Relaxed crystal structures

GaZr2MoN5 (I-4m2), relaxed in r2SCAN:
{"group": "I-4m2", "cell": {"a": 3.177, "c": 21.989}, "sites": [["Ga", "2a", 0, 0, 0], ["Zr", "4e", 0, 0, 0.3974], ["Mo", "2c", 0, 0.5, 0.25], ["N", "2b", 0, 0, 0.5], ["N", "4e", 0, 0, 0.093], ["N", "4e", 0, 0, 0.2976]]}

GaZr2MoN5 (C2/m), relaxed in r2SCAN:
{"group": "C2/m", "cell": {"a": 22.682, "b": 3.115, "c": 6.247, "beta": 97.95}, "sites": [["Ga", "4i", 0.0546, 0.5, 0.7773], ["Mo", "4i", 0.0763, 0, 0.2878], ["Zr", "4i", 0.1913, 0.5, 0.0941], ["Zr", "4i", 0.1909, 0.5, 0.5965], ["N", "4i", 0.0039, 0, 0.7515], ["N", "4i", 0.0969, 0.5, 0.0726], ["N", "4i", 0.0971, 0.5, 0.5244], ["N", "4i", 0.2028, 0, 0.8505], ["N", "4i", 0.2003, 0, 0.3506]]}

GaZr2MoN5 (Pm), relaxed in r2SCAN:
{"group": "Pm", "cell": {"a": 5.44, "b": 3.148, "c": 12.978, "beta": 91.96}, "sites": [["Ga", "1a", 0.333, 0, 0.052], ["Ga", "1b", 0.8076, 0.5, 0.0222], ["Mo", "1a", 0.728, 0, 0.2666], ["Mo", "1b", 0.1439, 0.5, 0.2718], ["Zr", "1a", 0.4023, 0, 0.4559], ["Zr", "1a", 0.0283, 0, 0.6388], ["Zr", "1b", 0.547, 0.5, 0.6792], ["Zr", "1b", 0.1702, 0.5, 0.8601], ["N", "1a", 0.0021, 0, -0.031], ["N", "1b", 0.4673, 0.5, -0.0125], ["N", "1a", 0.3427, 0, 0.1956], ["N", "1b", 0.8348, 0.5, 0.1706], ["N", "1a", 0.0497, 0, 0.3627], ["N", "1b", 0.5332, 0.5, 0.355], ["N", "1a", 0.6681, 0, 0.5836], ["N", "1b", 0.2325, 0.5, 0.5601], ["N", "1a", 0.3414, 0, 0.7707], ["N", "1b", 0.9041, 0.5, 0.7405]]}

GaZr2MoN5 (P-1), relaxed in r2SCAN:
{"group": "P-1", "cell": {"a": 11.382, "b": 6.206, "c": 7.017, "alpha": 116.27, "beta": 100.7, "gamma": 82.09}, "sites": [["Mo", "2i", 0.1587, 0.1347, 0.2887], ["Mo", "2i", 0.1575, 0.5754, 0.2883], ["Ga", "2i", 0.1087, 0.6198, 0.7926], ["Ga", "2i", 0.102, 0.104, 0.7601], ["Zr", "2i", 0.3859, 0.1998, 0.0922], ["Zr", "2i", 0.3779, 0.7023, 0.0927], ["Zr", "2i", 0.3864, 0.4511, 0.5993], ["Zr", "2i", 0.3742, 0.9549, 0.5944], ["N", "2i", 0.0023, 0.379, 0.7492], ["N", "2i", 0.0014, 0.8699, 0.749], ["N", "2i", 0.191, 0.2284, 0.0519], ["N", "2i", 0.1925, 0.7417, 0.0805], ["N", "2i", 0.1937, 0.474, 0.541], ["N", "2i", 0.1906, 0.9599, 0.5181], ["N", "2i", 0.4046, 0.3227, 0.8487], ["N", "2i", 0.4067, 0.8241, 0.8511], ["N", "2i", 0.3945, 0.0777, 0.3498], ["N", "2i", 0.399, 0.5739, 0.3498]]}

GaZr2MoN5 (P3), relaxed in r2SCAN:
{"group": "P3", "cell": {"a": 5.7, "c": 15.869}, "sites": [["Mo", "1b", "1/3", "2/3", 0], ["Mo", "3d", 0.3298, 0.1638, 0], ["N", "1a", 0, 0, 0.0691], ["N", "3d", 0.505, 0.0049, 0.0793], ["Zr", "1c", "2/3", "1/3", 0.1616], ["N", "3d", 0.3503, 0.018, 0.2722], ["Ga", "3d", 0.6661, -0.0184, 0.3009], ["N", "3d", 0.6662, -0.0038, 0.4298], ["Zr", "3d", 0.3331, 0.0011, 0.4857], ["N", "1a", 0, 0, 0.5789], ["N", "1b", "1/3", "2/3", 0.5787], ["N", "1c", "2/3", "1/3", 0.58], ["Zr", "3d", 0.6577, -0.0058, 0.6624], ["N", "3d", 0.3242, 0.0201, 0.736], ["Ga", "1a", 0, 0, 0.8026], ["Zr", "1c", "2/3", "1/3", 0.8413], ["N", "1a", 0, 0, 0.9183], ["N", "3d", 0.5035, 0.0013, 0.9203]]}

GaZr2MoN5 (P1), no spin, relaxed in r2SCAN:
{"group": "P1", "cell": {"a": 5.667, "b": 5.677, "c": 15.99, "alpha": 93.49, "beta": 83, "gamma": 119.94}, "sites": [["Mo", "1a", 0.3333, 0.6667, 0], ["Mo", "1a", 0.3265, 0.1635, -0.0013], ["Mo", "1a", 0.8374, 0.1629, -0.0012], ["Mo", "1a", 0.8379, 0.6746, -0.001], ["N", "1a", 0.9746, 0.0005, 0.075], ["N", "1a", 0.4746, -0.0014, 0.0812], ["N", "1a", 0.973, 0.5034, 0.0823], ["N", "1a", 0.4684, 0.4989, 0.0822], ["Zr", "1a", 0.6018, 0.3306, 0.1722], ["Zr", "1a", 0.2676, 0.6688, 0.182], ["N", "1a", 0.2897, 0.0009, 0.2564], ["N", "1a", 0.9099, 0.3698, 0.2623], ["N", "1a", 0.5393, 0.6332, 0.2621], ["Zr", "1a", 0.5629, 0.003, 0.3432], ["Zr", "1a", 0.865, 0.6549, 0.3513], ["Zr", "1a", 0.213, 0.3467, 0.3519], ["N", "1a", 0.8816, 0.001, 0.4067], ["N", "1a", 0.1949, 0.6984, 0.4129], ["N", "1a", 0.4993, 0.305, 0.4126], ["Zr", "1a", 0.1811, -0.0021, 0.5075], ["N", "1a", 0.455, -0.0004, 0.5915], ["N", "1a", 0.8261, 0.6863, 0.5915], ["N", "1a", 0.1405, 0.314, 0.5915], ["Ga", "1a", 0.7728, 0.0016, 0.6319], ["Ga", "1a", 0.1225, 0.6392, 0.6327], ["Ga", "1a", 0.484, 0.3587, 0.6325], ["N", "1a", 0.7534, 0.0031, 0.7546], ["N", "1a", 0.0816, 0.6665, 0.7548], ["N", "1a", 0.4183, 0.3311, 0.7547], ["Ga", "1a", 0.0717, 0.0003, 0.792], ["Zr", "1a", 0.3973, 0.6673, 0.8163], ["Zr", "1a", 0.7265, 0.3331, 0.8268], ["N", "1a", 0.029, 0.0002, 0.9162], ["N", "1a", 0.5226, -0.0038, 0.9177], ["N", "1a", 0.0321, 0.4984, 0.9179], ["N", "1a", 0.5305, 0.506, 0.9179]]}

GaZr2MoN5 (P1), relaxed in r2SCAN:
{"group": "P1", "cell": {"a": 5.673, "b": 5.687, "c": 15.935, "alpha": 86.6, "beta": 96.67, "gamma": 119.97}, "sites": [["Mo", "1a", 0.3333, 0.6667, 0], ["Mo", "1a", 0.3259, 0.1621, -0.0007], ["Mo", "1a", 0.8382, 0.1646, -0.0005], ["Mo", "1a", 0.8359, 0.6745, -0.0003], ["N", "1a", 0.0249, 0.0002, 0.0761], ["N", "1a", 0.5299, -0.002, 0.0818], ["N", "1a", 0.0282, 0.5043, 0.083], ["N", "1a", 0.5221, 0.4974, 0.0827], ["Zr", "1a", 0.7161, 0.3296, 0.1727], ["Zr", "1a", 0.3894, 0.6683, 0.1825], ["N", "1a", 0.4611, -0.0006, 0.2571], ["N", "1a", 0.0854, 0.3693, 0.2635], ["N", "1a", 0.7148, 0.6327, 0.2633], ["Zr", "1a", 0.7926, 0.0041, 0.3442], ["Zr", "1a", 0.0992, 0.6557, 0.3517], ["Zr", "1a", 0.4483, 0.3486, 0.3536], ["N", "1a", 0.154, 0.0008, 0.408], ["N", "1a", 0.4703, 0.6987, 0.4143], ["N", "1a", 0.7751, 0.305, 0.4138], ["Zr", "1a", 0.5191, -0.0032, 0.5084], ["N", "1a", 0.8506, 0.0003, 0.5926], ["N", "1a", 0.2227, 0.6865, 0.5948], ["N", "1a", 0.5358, 0.3142, 0.5926], ["Ga", "1a", 0.1966, 0.0029, 0.6332], ["Ga", "1a", 0.5493, 0.6406, 0.634], ["Ga", "1a", 0.9036, 0.3573, 0.6337], ["N", "1a", 0.2451, 0.0051, 0.7558], ["N", "1a", 0.5982, 0.6686, 0.7559], ["N", "1a", 0.9232, 0.3302, 0.7559], ["Ga", "1a", 0.9325, 0.0014, 0.7954], ["Zr", "1a", 0.2759, 0.6696, 0.8142], ["Zr", "1a", 0.6116, 0.334, 0.8265], ["N", "1a", 0.9728, 0.0006, 0.918], ["N", "1a", 0.4768, -0.0036, 0.9176], ["N", "1a", 0.9777, 0.5082, 0.9178], ["N", "1a", 0.4667, 0.4973, 0.9177]]}

GaZr2MoN5 (P1), relaxed in r2SCAN:
{"group": "P1", "cell": {"a": 5.668, "b": 5.681, "c": 31.771, "alpha": 90.13, "beta": 89.84, "gamma": 119.97}, "sites": [["Mo", "1a", 0.333, 0.667, 0], ["Mo", "1a", 0.326, 0.1641, -0.0003], ["Mo", "1a", 0.8365, 0.1632, -0.0003], ["Mo", "1a", 0.8373, 0.6747, -0.0002], ["N", "1a", -0.0004, 0.0011, 0.0378], ["N", "1a", 0.5014, 0.999, 0.0408], ["N", "1a", 0.0006, 0.504, 0.0413], ["N", "1a", 0.4959, 0.4998, 0.0412], ["Zr", "1a", 0.6593, 0.3311, 0.0862], ["Zr", "1a", 0.3284, 0.6702, 0.0909], ["N", "1a", 0.3748, 0.0019, 0.1282], ["N", "1a", -0.0027, 0.3698, 0.1312], ["N", "1a", 0.627, 0.6343, 0.1311], ["Zr", "1a", 0.6734, 0.0017, 0.1721], ["Zr", "1a", 0.9802, 0.6544, 0.1756], ["Zr", "1a", 0.327, 0.3462, 0.1751], ["N", "1a", 0.0178, 0.0013, 0.2039], ["N", "1a", 0.33, 0.6965, 0.2062], ["N", "1a", 0.6341, 0.3053, 0.2063], ["Zr", "1a", 0.3441, 0.0058, 0.2534], ["N", "1a", 0.6355, -0.0054, 0.2966], ["N", "1a", 0.0215, 0.6915, 0.2979], ["N", "1a", 0.3231, 0.2952, 0.2981], ["Ga", "1a", -0.028, -0.0106, 0.3178], ["Zr", "1a", 0.3258, 0.643, 0.3284], ["Zr", "1a", 0.6696, 0.3317, 0.3348], ["N", "1a", -0.0065, -0.005, 0.3797], ["N", "1a", 0.4929, -0.0079, 0.38], ["N", "1a", 0.0041, 0.4924, 0.3802], ["N", "1a", 0.5037, 0.5017, 0.38], ["Mo", "1a", 0.3316, 0.6622, 0.4209], ["Mo", "1a", 0.3234, 0.1586, 0.4203], ["Mo", "1a", 0.8337, 0.1578, 0.4208], ["Mo", "1a", 0.8355, 0.6698, 0.4207], ["N", "1a", -0.0024, -0.0041, 0.4587], ["N", "1a", 0.4984, 0.9936, 0.4617], ["N", "1a", -0.0011, 0.4991, 0.4623], ["N", "1a", 0.4938, 0.4942, 0.4621], ["Zr", "1a", 0.657, 0.3263, 0.5069], ["Zr", "1a", 0.3267, 0.6647, 0.5118], ["N", "1a", 0.3735, -0.0035, 0.5491], ["N", "1a", -0.0037, 0.3659, 0.5522], ["N", "1a", 0.6261, 0.63, 0.552], ["Zr", "1a", 0.6767, 0.001, 0.5924], ["Zr", "1a", 0.9813, 0.6529, 0.5962], ["Zr", "1a", 0.3294, 0.345, 0.5969], ["N", "1a", 0.0173, -0.0015, 0.6243], ["N", "1a", 0.3317, 0.6964, 0.6273], ["N", "1a", 0.6362, 0.3027, 0.6271], ["Zr", "1a", 0.3488, -0.0048, 0.6742], ["N", "1a", 0.6516, -0.0018, 0.7167], ["N", "1a", 0.023, 0.6846, 0.7167], ["N", "1a", 0.3367, 0.3129, 0.7167], ["Ga", "1a", 0.9842, -0.0008, 0.7365], ["Ga", "1a", 0.3348, 0.6407, 0.7372], ["Ga", "1a", 0.692, 0.3564, 0.7367], ["N", "1a", -0.0011, -0.0008, 0.798], ["N", "1a", 0.3363, 0.6619, 0.7987], ["N", "1a", 0.6736, 0.3365, 0.7981], ["Ga", "1a", 0.6688, 0.0013, 0.817], ["Ga", "1a", 0.0027, 0.6679, 0.8171], ["Ga", "1a", 0.3361, 0.329, 0.8171], ["N", "1a", 0.6755, 0.003, 0.8781], ["N", "1a", -0.0009, 0.6726, 0.8782], ["N", "1a", 0.3294, 0.3235, 0.8782], ["Ga", "1a", 0.0009, -0.0003, 0.898], ["Zr", "1a", 0.3348, 0.6666, 0.9076], ["Zr", "1a", 0.6677, 0.3329, 0.9133], ["N", "1a", 0.0002, 0.0002, 0.9591], ["N", "1a", 0.4939, -0.0037, 0.9589], ["N", "1a", 0.004, 0.4978, 0.9591], ["N", "1a", 0.503, 0.5066, 0.959]]}

GaZr2MoN5 (P1), relaxed in r2SCAN:
{"group": "P1", "cell": {"a": 5.749, "b": 5.694, "c": 31.986, "alpha": 89.8, "beta": 90.49, "gamma": 120.25}, "sites": [["Mo", "1a", 0.333, 0.667, 0], ["Mo", "1a", 0.3302, 0.1651, -0.0002], ["Mo", "1a", 0.8352, 0.1634, 0.0005], ["Mo", "1a", 0.8362, 0.6706, 0.0001], ["N", "1a", 0.0073, 0.0006, 0.0398], ["N", "1a", 0.5053, -0.0005, 0.0402], ["N", "1a", 0.0023, 0.506, 0.0405], ["N", "1a", 0.4943, 0.4968, 0.0402], ["Zr", "1a", 0.669, 0.3392, 0.0867], ["Zr", "1a", 0.3241, 0.649, 0.0922], ["Ga", "1a", 0.0264, -0.0048, 0.1017], ["N", "1a", 0.3666, 0.0003, 0.1221], ["N", "1a", -0.0221, 0.2981, 0.1211], ["N", "1a", 0.6787, 0.6981, 0.1209], ["Zr", "1a", 0.6856, 0.0115, 0.1672], ["N", "1a", 0.9962, 0.0052, 0.2105], ["N", "1a", 0.3696, 0.6903, 0.2107], ["N", "1a", 0.6845, 0.3203, 0.2106], ["Ga", "1a", 0.3276, 0.0045, 0.229], ["Ga", "1a", 0.0403, 0.3618, 0.2298], ["Ga", "1a", 0.6829, 0.6504, 0.2297], ["N", "1a", 0.3479, 0.0062, 0.2905], ["N", "1a", 0.0231, 0.3434, 0.2911], ["N", "1a", 0.6859, 0.6689, 0.2915], ["Ga", "1a", 0.021, 0.0077, 0.3087], ["Ga", "1a", 0.3551, 0.6757, 0.3086], ["Ga", "1a", 0.6872, 0.335, 0.3086], ["N", "1a", 0.0339, 0.0091, 0.3699], ["N", "1a", 0.3567, 0.6812, 0.3698], ["N", "1a", 0.6847, 0.3282, 0.3698], ["Ga", "1a", 0.3576, 0.0066, 0.3895], ["Zr", "1a", 0.6913, 0.6722, 0.3978], ["Zr", "1a", 0.0261, 0.3409, 0.4033], ["N", "1a", 0.3609, 0.0071, 0.4506], ["N", "1a", 0.8556, 0.0045, 0.4494], ["N", "1a", 0.3633, 0.5033, 0.4494], ["N", "1a", 0.8643, 0.5125, 0.4493], ["Mo", "1a", 0.6963, 0.6735, 0.4896], ["Mo", "1a", 0.6917, 0.1706, 0.4898], ["Mo", "1a", 0.1992, 0.1717, 0.49], ["Mo", "1a", 0.1979, 0.6779, 0.4899], ["N", "1a", 0.367, 0.0078, 0.5306], ["N", "1a", 0.8688, 0.0041, 0.5298], ["N", "1a", 0.3692, 0.5157, 0.5298], ["N", "1a", 0.8566, 0.5027, 0.5295], ["Zr", "1a", 0.0381, 0.3444, 0.5751], ["Zr", "1a", 0.7011, 0.6694, 0.5829], ["Zr", "1a", 0.3827, 0.0073, 0.5996], ["N", "1a", 0.7439, 0.0149, 0.613], ["N", "1a", 0.3473, 0.3386, 0.6116], ["N", "1a", 1.0276, 0.6707, 0.61], ["Zr", "1a", 0.0235, 0.0973, 0.6696], ["N", "1a", 0.336, 0.0847, 0.6993], ["N", "1a", 0.0653, 0.3838, 0.7116], ["N", "1a", 0.7675, 0.7873, 0.7112], ["Zr", "1a", 0.797, 0.0837, 0.7564], ["Zr", "1a", 0.103, 0.7505, 0.739], ["Zr", "1a", 0.4425, 0.4316, 0.7404], ["N", "1a", 0.1177, 0.0756, 0.7838], ["N", "1a", 0.4142, 0.7839, 0.7798], ["N", "1a", 0.7037, 0.3763, 0.7814], ["Zr", "1a", 0.4173, 0.0871, 0.8198], ["N", "1a", 0.6282, 0.0084, 0.8765], ["N", "1a", -0.0004, 0.6694, 0.8798], ["N", "1a", 0.3404, 0.3254, 0.8775], ["Zr", "1a", 0.9785, 0.0009, 0.8936], ["Zr", "1a", 0.3237, 0.6635, 0.9063], ["Zr", "1a", 0.6613, 0.3374, 0.9144], ["N", "1a", -0.0022, 0.0003, 0.9604], ["N", "1a", 0.4921, -0.0026, 0.9598], ["N", "1a", 0.0011, 0.4936, 0.9601], ["N", "1a", 0.5032, 0.51, 0.9597]]}

GaZr2MoN5 (P1), no spin, relaxed in r2SCAN:
{"group": "P1", "cell": {"a": 5.743, "b": 5.781, "c": 15.835, "alpha": 96.41, "beta": 86.85, "gamma": 120.51}, "sites": [["Mo", "1a", 0.34, 0.66, 0], ["Mo", "1a", 0.3769, 0.2239, -0.0022], ["Mo", "1a", 0.881, 0.2079, 0.0037], ["Mo", "1a", 0.8104, 0.6683, -0.0021], ["N", "1a", 0.0072, 0.0466, 0.0633], ["N", "1a", 0.5169, 0.0533, 0.0764], ["N", "1a", 0.0083, 0.5656, 0.0836], ["N", "1a", 0.4974, 0.5529, 0.0924], ["Zr", "1a", 0.6633, 0.4091, 0.1722], ["Zr", "1a", 0.337, 0.7573, 0.1841], ["N", "1a", 0.3912, 0.11, 0.2539], ["N", "1a", 0.0093, 0.4938, 0.2659], ["N", "1a", 0.6368, 0.7576, 0.2682], ["Zr", "1a", 0.6887, 0.1587, 0.3457], ["Zr", "1a", 0.9815, 0.8076, 0.3506], ["Zr", "1a", 0.339, 0.5204, 0.3604], ["N", "1a", 0.0301, 0.1721, 0.4079], ["N", "1a", 0.34, 0.8777, 0.4158], ["N", "1a", 0.6459, 0.4791, 0.4138], ["Zr", "1a", 0.3537, 0.1969, 0.5086], ["N", "1a", 0.6589, 0.2289, 0.5922], ["N", "1a", 0.031, 0.9145, 0.5924], ["N", "1a", 0.3457, 0.5427, 0.5936], ["Ga", "1a", 0.9894, 0.2386, 0.632], ["Ga", "1a", 0.3424, 0.8809, 0.6326], ["Ga", "1a", 0.7033, 0.6, 0.6335], ["N", "1a", -0.0044, 0.2725, 0.7545], ["N", "1a", 0.35, 0.9453, 0.7553], ["N", "1a", 0.6823, 0.6049, 0.7564], ["Ga", "1a", 0.6766, 0.2862, 0.7922], ["Zr", "1a", 0.013, 0.9597, 0.8284], ["Zr", "1a", 0.3412, 0.6261, 0.8126], ["N", "1a", 0.6808, 0.3358, 0.9165], ["N", "1a", 0.1873, 0.3271, 0.9116], ["N", "1a", 0.6742, 0.8417, 0.9184], ["N", "1a", 0.1729, 0.8215, 0.921]]}

GaZr2MoN5 (P21/c), relaxed in r2SCAN:
{"group": "P2_1/c", "cell": {"a": 13.459, "b": 6.318, "c": 10.574, "beta": 102.23}, "sites": [["Ga", "4e", 0.04, 0.1275, 0.1049], ["Ga", "4e", 0.0436, 0.6227, 0.1035], ["Zr", "4e", 0.1825, 0.123, 0.8636], ["Zr", "4e", 0.1922, 0.6229, 0.8644], ["Zr", "4e", 0.3123, 0.1249, 0.162], ["Zr", "4e", 0.3187, 0.6334, 0.1648], ["Mo", "4e", 0.4133, 0.5904, 0.4529], ["Mo", "4e", 0.4128, 0.1617, 0.4458], ["N", "4e", 0.0406, 0.1269, 0.9122], ["N", "4e", 0.0442, 0.623, 0.912], ["N", "4e", 0.1636, 0.1269, 0.2271], ["N", "4e", 0.1684, 0.6245, 0.2254], ["N", "4e", 0.2622, 0.6209, 0.5099], ["N", "4e", 0.2667, 0.1267, 0.5074], ["N", "4e", 0.352, 0.1232, 0.8085], ["N", "4e", 0.3516, 0.6211, 0.8117], ["N", "4e", 0.4537, 0.6271, 0.08], ["N", "4e", 0.4552, 0.1298, 0.1039]]}
